Relaxed structures: P6/mmm BaAg5(11-21) on R-3c Ti2O3(01-12)

1 cell of BaAg5(11-21) on 2 of Ti2O3(01-12), with [1-213] along [20-2-1]; the film is strained by +1.0% and +0.9% in the plane and −0.8% along its normal. The learned potential PET-MAD placed the film on the substrate, for up to three pairs of terminations. DFT then relaxed up to 6 Å on each side of the interface, with the rest of the substrate held and the rest of the film rigid, and the same atoms of each slab alone.

The interface (25 Ag, 5 Ba, 48 O and 32 Ti atoms), relaxed in r2SCAN+rVV10:
110
Lattice="5.09 5.4497 0 -5.09 5.4497 0 0 0 40.32" pbc="T T F"
O -0.828 3.56 7.146
O -0.828 9.01 7.146
O -1.714 6.284 7.154
O 3.377 6.284 7.154
Ti -2.346 2.543 7.715
Ti -0.195 5.265 7.72
Ti 4.895 5.265 7.72
Ti -2.346 7.993 7.715
O 0.976 1.378 8.201
O -3.517 4.102 8.207
O 1.573 4.102 8.207
O 0.976 6.828 8.201
Ti -0.019 2.956 8.93
Ti -2.525 5.683 8.937
Ti 2.565 5.683 8.937
Ti -0.019 8.406 8.93
O -1.748 2.046 9.518
O -0.798 4.769 9.52
O 4.292 4.769 9.52
O -1.748 7.496 9.518
O 0.797 2.864 10.836
O -3.341 5.591 10.838
O 1.749 5.59 10.838
O 0.797 8.313 10.836
Ti 0.028 4.691 11.338
Ti -2.573 7.418 11.337
Ti 2.517 7.418 11.337
Ti 0.028 10.141 11.338
O -1.601 3.595 12.015
O -0.944 6.319 12.015
O 4.146 6.319 12.015
O -1.601 9.044 12.015
Ti 0 2.497 12.717
Ti -2.545 5.222 12.717
Ti 2.545 5.222 12.717
Ti 0 7.947 12.717
O 0.801 4.342 13.183
O -3.346 7.067 13.183
O 1.744 7.067 13.183
O 0.801 9.792 13.183
O -0.801 2.499 14.559
O -1.744 5.224 14.559
O 3.346 5.224 14.559
O -0.801 7.949 14.559
Ti 0 4.344 15.024
Ti -2.545 7.069 15.024
Ti 2.545 7.069 15.024
Ti 0 9.794 15.024
O 1.601 3.237 15.721
O -4.15 5.97 15.717
O 0.941 5.965 15.705
O 1.601 8.689 15.711
Ti -0.017 2.139 16.435
Ti -2.528 4.857 16.413
Ti 2.551 4.863 16.411
Ti -0.011 7.577 16.407
O -0.795 3.978 16.894
O -1.737 6.691 16.886
O 3.344 6.7 16.89
O -0.812 9.422 16.864
O -3.345 4.864 18.227
O 1.732 4.879 18.226
O 0.797 7.589 18.223
O 0.781 2.147 18.276
Ti -2.573 6.671 18.746
Ti 0.009 9.444 18.721
Ti 0.013 3.971 18.785
Ti 2.523 6.696 18.774
O -1.606 2.871 19.448
O 4.156 5.613 19.414
O -1.615 8.323 19.359
O -0.963 5.58 19.51
Ti -2.647 4.437 20.133
Ti 2.526 4.482 20.067
Ti 0.012 7.298 20.082
Ti 0.073 1.761 20.215
O -3.417 6.245 20.512
O 1.622 6.232 20.524
O 0.836 8.98 20.502
O 0.899 3.521 20.576
Ag 3.992 5.302 22.543
Ag -1.722 2.623 22.631
Ba 0.6 5.109 22.683
Ag -1.77 7.997 22.674
Ag -2.648 5.284 22.78
Ag 0.631 1.675 23.914
Ba 0.603 9.06 24.921
Ag 2.324 3.658 25.11
Ag 3.172 6.37 25.078
Ag -1.11 3.633 25.174
Ag -1.934 6.411 25.162
Ag 0.628 5.628 26.289
Ba 0.621 2.11 27.524
Ag -1.924 4.835 27.524
Ag 3.166 4.835 27.524
Ag -1.075 7.56 27.524
Ag 2.318 7.56 27.524
Ag 0.621 9.48 28.752
Ag -1.917 3.295 29.928
Ag -2.827 5.989 29.942
Ba 0.621 6.009 29.914
Ag 4.071 5.987 29.943
Ag -1.93 8.744 29.927
Ag 0.62 2.463 31.212
Ag -1.029 4.461 32.337
Ag 2.269 4.462 32.334
Ag -1.879 7.209 32.29
Ag 3.119 7.209 32.291
Ba 0.619 9.929 32.575
Ag 0.621 6.51 33.197

The strained slab of P6/mmm BaAg5(11-21) alone (25 Ag and 5 Ba atoms), relaxed in r2SCAN+rVV10:
30
Lattice="5.09 5.4497 0 -5.09 5.4497 0 0 0 24" pbc="T T F"
Ba 0.631 5.338 6.613
Ag -2.802 5.205 6.808
Ag 4.064 5.206 6.807
Ag -1.9 2.538 6.921
Ag -1.927 7.988 6.922
Ag 0.631 1.71 8.022
Ag -0.96 3.726 9.227
Ag 2.221 3.726 9.227
Ag -1.917 6.415 9.239
Ag 3.177 6.415 9.239
Ba 0.63 9.144 9.206
Ag 0.63 5.713 10.399
Ba 0.63 2.126 11.657
Ag -1.915 4.85 11.657
Ag 3.175 4.85 11.657
Ag -1.067 7.575 11.657
Ag 2.326 7.575 11.657
Ag 0.629 9.495 12.884
Ba 0.63 6.024 14.047
Ag -1.909 3.31 14.06
Ag -2.819 6.004 14.074
Ag 4.079 6.003 14.076
Ag -1.922 8.759 14.059
Ag 0.628 2.478 15.344
Ag -1.871 7.224 16.423
Ag 3.127 7.224 16.423
Ag -1.021 4.476 16.47
Ag 2.278 4.477 16.467
Ba 0.627 9.944 16.707
Ag 0.63 6.525 17.33

The interface (25 Ag, 5 Ba, 48 O and 32 Ti atoms), relaxed in r2SCAN+rVV10:
110
Lattice="5.09 5.4497 0 -5.09 5.4497 0 0 0 40.32" pbc="T T F"
O -0.828 3.56 7.379
O -1.714 6.284 7.386
O 3.377 6.284 7.386
O -0.828 9.01 7.379
Ti -2.346 2.543 7.947
Ti -2.346 7.993 7.947
Ti -0.195 5.265 7.952
Ti 4.895 5.265 7.952
O 0.976 1.378 8.434
O -3.517 4.102 8.439
O 1.573 4.102 8.439
O 0.976 6.828 8.434
Ti -0.019 2.956 9.162
Ti -2.525 5.683 9.169
Ti 2.565 5.683 9.169
Ti -0.019 8.406 9.162
O -1.748 2.046 9.75
O -1.748 7.496 9.75
O -0.798 4.769 9.752
O 4.292 4.769 9.752
O 0.797 2.864 11.068
O -3.341 5.591 11.07
O 1.749 5.59 11.07
O 0.797 8.313 11.068
Ti 0.028 4.691 11.57
Ti -2.573 7.418 11.569
Ti 2.517 7.418 11.569
Ti 0.028 10.141 11.57
O -1.601 3.595 12.247
O -0.944 6.319 12.247
O 4.146 6.319 12.247
O -1.601 9.044 12.247
Ti 0 2.497 12.949
Ti -2.545 5.222 12.949
Ti 2.545 5.222 12.949
Ti 0 7.947 12.949
O 0.801 4.342 13.415
O -3.346 7.067 13.415
O 1.744 7.067 13.415
O 0.801 9.792 13.415
O -0.801 2.499 14.791
O -1.744 5.224 14.791
O 3.346 5.224 14.791
O -0.801 7.949 14.791
Ti 0 4.344 15.256
Ti -2.545 7.069 15.256
Ti 2.545 7.069 15.256
Ti 0 9.794 15.256
O -4.149 5.971 15.938
O 1.603 8.688 15.934
O 1.605 3.248 15.955
O 0.944 5.963 15.959
Ti -0.026 2.143 16.65
Ti -2.537 4.846 16.619
Ti 0.002 7.593 16.644
Ti 2.562 4.872 16.676
O -0.809 3.972 17.13
O -1.72 6.691 17.085
O 3.333 6.709 17.137
O -0.802 9.423 17.125
O -3.37 4.878 18.409
O 0.81 2.154 18.454
O 1.766 4.868 18.536
O 0.79 7.6 18.479
Ti -2.525 6.749 18.908
Ti 0.038 3.959 19.001
Ti 2.509 6.671 19.041
Ti 0.004 9.428 19.018
O -0.939 5.608 19.626
O 4.146 5.595 19.718
O -1.619 8.349 19.673
O -1.588 2.846 19.79
Ti -2.583 4.518 20.191
Ti 0.021 7.215 20.346
Ti 0.099 1.757 20.351
Ti 2.476 4.503 20.512
O -3.376 6.273 20.599
O 0.928 8.938 20.747
O 0.866 3.529 20.794
O 1.648 6.252 20.858
Ag -2.976 5.887 22.783
Ba 2.137 7.877 22.944
Ag -1.255 8.145 22.996
Ag 4.512 5.417 23.078
Ag 0.408 2.634 23.217
Ag -0.402 5.384 23.261
Ag 2.167 4.57 24.299
Ag -0.311 9.285 25.546
Ag -0.304 3.827 25.642
Ag 3.893 6.538 25.61
Ag 0.586 6.554 25.621
Ba -2.814 6.711 25.723
Ag -2.852 3.076 26.786
Ag -0.287 2.267 28.03
Ag -4.528 4.991 28.03
Ag -1.135 4.991 28.03
Ba 2.258 4.991 28.03
Ag -0.287 7.716 28.03
Ag -2.832 6.895 29.268
Ba -2.832 3.445 30.435
Ag 0.631 3.424 30.433
Ag -1.204 8.876 30.429
Ag -0.28 0.726 30.455
Ag -0.291 6.176 30.455
Ag 2.258 5.388 31.674
Ag -1.247 1.94 32.849
Ag -0.303 4.579 32.784
Ag -0.271 10.031 32.784
Ag 0.671 7.387 32.85
Ba -2.832 7.249 33.014

The strained slab of P6/mmm BaAg5(11-21) alone (25 Ag and 5 Ba atoms), relaxed in r2SCAN+rVV10:
30
Lattice="5.09 5.4497 0 -5.09 5.4497 0 0 0 24" pbc="T T F"
Ag -2.86 6.131 6.65
Ba 2.228 8.089 7.214
Ag 0.523 2.687 7.508
Ag -1.156 8.137 7.508
Ag -0.38 5.379 7.598
Ag 4.838 5.379 7.597
Ag 2.229 4.637 8.665
Ag -0.297 3.847 9.947
Ba -2.861 6.603 9.877
Ag 0.62 6.619 9.901
Ag 3.838 6.619 9.901
Ag -0.336 9.296 9.947
Ag -2.861 3.13 11.113
Ag -0.317 2.297 12.342
Ag -4.558 5.022 12.342
Ag -1.165 5.022 12.342
Ba 2.228 5.022 12.342
Ag -0.317 7.747 12.342
Ag -2.862 6.926 13.58
Ba -2.862 3.475 14.747
Ag 0.602 3.455 14.745
Ag -1.234 8.906 14.741
Ag -0.31 0.756 14.767
Ag -0.321 6.206 14.767
Ag 2.228 5.418 15.985
Ag -0.333 4.61 17.096
Ag -0.301 10.061 17.096
Ag -1.277 1.971 17.161
Ag 0.641 7.417 17.162
Ba -2.862 7.28 17.326
